Relaxed point defects in CuP15 (P21/c)

Each is one defect in a periodic cell, named by the atoms that it adds and removes. Nearby atoms may have rearranged, and its site needn't be the most stable one. Unless it was free, the lattice is the bulk crystal's, which may come from another functional.

One interstitial Cu atom (Cu5P60, charge -2, atomic moments summing to 0.4 μB), loosely relaxed in r2SCAN:
65
Lattice="9.6916 0 -0.337 0 11.5234 0 2.8449 0 12.6863" pbc="T T T"
P 8.746 9.77 0.527
P 5.399 9.494 0.713
P 2.398 9.458 0.796
Cu 1.05 1.275 1.434
P 8.734 4.48 1.46
P 8.785 0.122 1.593
P 7.295 8.491 1.633
P 3.943 8.226 1.711
P 0.562 8.424 1.781
P 5.059 11.407 1.797
P 2.744 11.313 1.944
P 5.695 4.834 2.088
P 7.122 3.186 2.19
P 2.25 4.986 2.291
Cu 8.759 6.648 2.284
P 3.929 3.576 2.377
P 0.766 3.318 2.468
P 10.393 9.226 3.48
P 8.884 10.848 3.606
P 7.254 9.369 3.668
P 5.47 10.621 3.844
P 4.05 8.946 3.914
P 5.947 5.894 4.025
P 2.511 10.489 4.018
P 2.294 5.986 4.22
P 10.366 2.936 4.336
P 7.171 2.77 4.493
P 8.11 6.085 4.453
P 3.968 2.977 4.564
Cu 10.179 7.221 4.556
P 8.721 4.086 5.235
P 5.653 4.11 5.34
P 2.336 4.196 5.427
P 10.121 7.341 6.817
P 6.702 7.541 6.892
P 3.744 7.635 7.093
P 8.482 8.566 7.644
Cu 2.377 4.396 7.736
P 2.019 8.685 7.916
P 5.295 8.949 7.894
P 10.159 5.54 8.013
P 6.377 5.742 8.204
P 10.136 1.147 8.303
P 4.057 5.856 8.374
P 7.148 0.967 8.477
P 8.565 2.647 8.529
P 3.727 0.738 8.728
P 5.372 2.199 8.783
P 2.239 2.393 8.93
P 11.739 8.142 9.747
P 8.576 7.986 9.832
P 10.211 6.524 9.941
P 6.818 6.74 10.15
P 5.386 8.405 10.113
P 9.928 0.116 10.301
P 3.836 6.89 10.381
P 7.58 11.511 10.427
P 3.793 11.306 10.676
P 11.958 2.948 10.778
P 8.666 3.189 10.781
Cu 11.575 10.128 10.924
P 5.464 2.801 10.952
P 10.227 1.897 11.604
P 7.248 1.799 11.699
P 3.859 1.579 11.861
